Relaxed structures from a DFT study of HCl adsorbed on fluorinated hexagonal La2O3(0001), with 15.0 F per nm²

They can include metastable forms and reference structures, such as a clean host or a free molecule. Learned potentials proposed many of the starting structures, and made any amorphous part.

A slab (ClF18HLa36O45), relaxed in r2SCAN+rVV10 with the first 45 atoms held:
101
Lattice="11.7859 0 0 -5.893 10.2069 0 0 0 28" pbc="T T F"
O 1.963 1.134 5
O 5.891 1.134 5
O 9.82 1.134 5
O -0.001 4.536 5
O 3.927 4.536 5
O 7.856 4.536 5
O -1.966 7.938 5
O 1.963 7.938 5
O 5.891 7.938 5
La -0.001 2.267 5.603
La 3.928 2.267 5.603
La 7.856 2.267 5.603
La -1.965 5.67 5.603
La 1.963 5.67 5.603
La 5.892 5.67 5.603
La -3.93 9.072 5.603
La -0.001 9.072 5.603
La 3.928 9.072 5.603
O 3.926 0 7.106
O 7.855 0 7.106
O 11.784 0 7.106
O 1.962 3.402 7.106
O 5.891 3.402 7.106
O 9.82 3.402 7.106
O -0.002 6.805 7.106
O 3.926 6.805 7.106
O 7.855 6.805 7.106
La 1.96 1.131 8.585
La 5.888 1.131 8.585
La 9.817 1.131 8.585
La -0.005 4.533 8.585
La 3.924 4.533 8.585
La 7.853 4.533 8.585
La -1.969 7.936 8.585
La 1.96 7.936 8.585
La 5.888 7.936 8.585
O -0.004 2.265 9.241
O 3.924 2.265 9.241
O 7.853 2.265 9.241
O -1.968 5.668 9.241
O 1.96 5.668 9.241
O 5.889 5.668 9.241
O -3.933 9.07 9.241
O -0.004 9.07 9.241
O 3.924 9.07 9.241
O 2.006 1.103 10.957
O -2.035 7.897 10.976
O 5.876 7.995 10.975
O 9.707 1.04 11.111
O 5.889 1.279 11.117
O 3.964 4.524 11.144
O 7.941 4.477 11.148
O -0.011 4.569 11.119
O 1.982 7.91 11.132
La 0.023 2.178 11.749
La 7.88 2.245 11.735
La 3.816 2.259 11.675
La 1.97 5.638 11.748
La -1.912 5.74 11.72
La 5.969 5.787 11.713
La 3.939 8.983 11.692
La -3.932 9.089 11.732
La -0.102 9.098 11.745
O 1.746 3.017 13.177
O -0.304 7.218 13.221
O 4.461 6.732 13.254
O 0.309 0.001 13.389
O -4.071 7.22 13.39
O -2.144 10.012 13.374
O -1.305 2.864 13.541
O 1.159 9.947 13.53
F 6.19 4.338 13.661
F 4.32 2.551 14.084
F 3.659 9.22 14.149
F -2.128 5.352 14.229
O 1.943 5.711 14.152
F 7.834 2.398 14.298
La 2.167 1.197 14.763
La 0.162 4.302 14.826
La -2.077 7.817 14.76
La 5.828 8.139 14.774
La 3.979 4.93 14.91
La 1.606 7.918 14.851
La 5.919 1.008 15.13
La 9.946 1.223 15.117
La 7.795 4.551 15.539
F -3.916 9.136 15.632
F 0.229 2.111 15.858
F 2.331 3.585 15.917
F 5.954 5.988 15.894
F -0.133 6.408 15.915
F -0.281 8.996 15.894
F 3.572 7.088 15.958
F 7.96 0.326 16.177
F 5.964 3.232 16.176
F 3.898 0.908 16.279
F 9.669 3.37 16.268
F 5.197 9.787 16.299
F -3.162 6.545 16.473
H 8.195 5.928 18.131
Cl 7.666 4.877 18.688

A slab (ClF18HLa36O45), relaxed in r2SCAN+rVV10 with the first 45 atoms held:
101
Lattice="11.7859 0 0 -5.893 10.2069 0 0 0 28" pbc="T T F"
O 1.963 1.134 5
O 5.891 1.134 5
O 9.82 1.134 5
O -0.001 4.536 5
O 3.927 4.536 5
O 7.856 4.536 5
O -1.966 7.938 5
O 1.963 7.938 5
O 5.891 7.938 5
La -0.001 2.267 5.603
La 3.928 2.267 5.603
La 7.856 2.267 5.603
La -1.965 5.67 5.603
La 1.963 5.67 5.603
La 5.892 5.67 5.603
La -3.93 9.072 5.603
La -0.001 9.072 5.603
La 3.928 9.072 5.603
O 3.926 0 7.106
O 7.855 0 7.106
O 11.784 0 7.106
O 1.962 3.402 7.106
O 5.891 3.402 7.106
O 9.82 3.402 7.106
O -0.002 6.805 7.106
O 3.926 6.805 7.106
O 7.855 6.805 7.106
La 1.96 1.131 8.585
La 5.888 1.131 8.585
La 9.817 1.131 8.585
La -0.005 4.533 8.585
La 3.924 4.533 8.585
La 7.853 4.533 8.585
La -1.969 7.936 8.585
La 1.96 7.936 8.585
La 5.888 7.936 8.585
O -0.004 2.265 9.241
O 3.924 2.265 9.241
O 7.853 2.265 9.241
O -1.968 5.668 9.241
O 1.96 5.668 9.241
O 5.889 5.668 9.241
O -3.933 9.07 9.241
O -0.004 9.07 9.241
O 3.924 9.07 9.241
O 2.006 1.106 10.962
O -2.034 7.902 10.976
O 5.877 7.996 10.969
O 9.711 1.04 11.106
O 5.887 1.273 11.121
O 3.953 4.521 11.142
O 7.945 4.473 11.146
O -0.005 4.569 11.125
O 1.979 7.912 11.127
La 0.022 2.176 11.747
La 7.879 2.242 11.728
La 3.819 2.258 11.68
La -1.91 5.744 11.706
La 5.968 5.785 11.704
La 3.943 8.979 11.689
La -3.934 9.088 11.732
La 1.973 5.651 11.761
La -0.1 9.09 11.761
O 1.739 3.042 13.186
O 4.441 6.723 13.219
O -0.312 7.213 13.237
O -4.089 7.172 13.379
O -2.169 10.012 13.371
O -5.573 10.196 13.384
O -1.304 2.839 13.552
F 6.152 4.285 13.616
O 1.137 9.928 13.562
F 4.301 2.536 14.108
F 3.659 9.231 14.139
F -2.097 5.329 14.183
O 1.925 5.745 14.195
F 7.828 2.365 14.273
La 2.156 1.181 14.768
La 0.167 4.287 14.803
La -2.097 7.798 14.753
La 5.819 8.121 14.777
La 3.956 4.926 14.892
La 1.627 7.959 14.914
La 9.936 1.219 15.138
La 5.91 1.007 15.158
La 7.798 4.567 15.439
F -3.926 9.124 15.625
F 0.218 2.119 15.868
F 2.323 3.586 15.92
F 5.938 5.94 15.868
F 3.67 7.128 15.888
F -0.33 8.985 15.887
F -0.248 6.362 15.982
F 7.954 0.271 16.172
F 6.041 3.213 16.21
F 3.88 0.913 16.292
F 9.599 3.351 16.288
F 5.208 9.786 16.293
F -3.214 6.485 16.393
H 0.4 6.888 17.467
Cl 1.388 7.444 18.124

A slab (ClF18HLa36O45), relaxed in r2SCAN+rVV10 with the first 45 atoms held:
101
Lattice="11.7859 0 0 -5.893 10.2069 0 0 0 28" pbc="T T F"
O 1.963 1.134 5
O 5.891 1.134 5
O 9.82 1.134 5
O -0.001 4.536 5
O 3.927 4.536 5
O 7.856 4.536 5
O -1.966 7.938 5
O 1.963 7.938 5
O 5.891 7.938 5
La -0.001 2.267 5.603
La 3.928 2.267 5.603
La 7.856 2.267 5.603
La -1.965 5.67 5.603
La 1.963 5.67 5.603
La 5.892 5.67 5.603
La -3.93 9.072 5.603
La -0.001 9.072 5.603
La 3.928 9.072 5.603
O 3.926 0 7.106
O 7.855 0 7.106
O 11.784 0 7.106
O 1.962 3.402 7.106
O 5.891 3.402 7.106
O 9.82 3.402 7.106
O -0.002 6.805 7.106
O 3.926 6.805 7.106
O 7.855 6.805 7.106
La 1.96 1.131 8.585
La 5.888 1.131 8.585
La 9.817 1.131 8.585
La -0.005 4.533 8.585
La 3.924 4.533 8.585
La 7.853 4.533 8.585
La -1.969 7.936 8.585
La 1.96 7.936 8.585
La 5.888 7.936 8.585
O -0.004 2.265 9.241
O 3.924 2.265 9.241
O 7.853 2.265 9.241
O -1.968 5.668 9.241
O 1.96 5.668 9.241
O 5.889 5.668 9.241
O -3.933 9.07 9.241
O -0.004 9.07 9.241
O 3.924 9.07 9.241
O 1.995 1.127 10.94
O -2.001 7.887 10.951
O 5.857 7.988 10.986
O 9.724 1.052 11.114
O 5.889 1.271 11.066
O 7.93 4.473 11.131
O -0.028 4.54 11.166
O 3.968 4.54 11.182
O 1.996 7.911 11.193
La 7.857 2.222 11.73
La 3.824 2.252 11.665
La -1.933 5.747 11.713
La 5.977 5.781 11.703
La 3.941 9.006 11.713
La -3.896 9.097 11.689
La 0.037 2.16 11.794
La 1.945 5.622 11.781
La -0.118 9.132 11.757
O 1.831 3.028 13.165
O -0.277 7.22 13.205
O 4.506 6.759 13.342
O -4.027 7.211 13.319
O -2.179 9.974 13.27
O -5.409 10.136 13.375
O 1.16 10.027 13.539
O -1.18 2.675 13.732
F 6.281 4.394 13.685
F 4.479 2.466 14.04
F 7.899 2.442 14.196
F -2.159 5.262 14.177
O 2.016 5.711 14.208
F 3.808 9.317 14.225
La 5.997 8.133 14.629
La 2.287 1.155 14.72
La -2.053 7.73 14.76
La 1.58 7.961 14.755
La 0.227 4.231 14.912
La 4.055 4.831 14.853
La 6.117 1.067 15.369
La 9.864 1.308 15.4
F -3.833 9.132 15.648
La 7.815 4.467 15.677
F -0.335 9.002 15.811
F 0.304 1.869 15.943
F 2.375 3.517 15.91
F 5.918 6.029 15.868
F -0.127 6.411 15.864
F 5.694 3.434 16.155
F 2.11 9.939 16.15
F 4.005 0.95 16.284
F -1.75 3.648 16.293
F -3.21 6.476 16.415
F 3.432 7.143 16.4
F 7.931 2.246 16.666
H 3.974 7.921 16.827
Cl 5.015 9.242 17.205
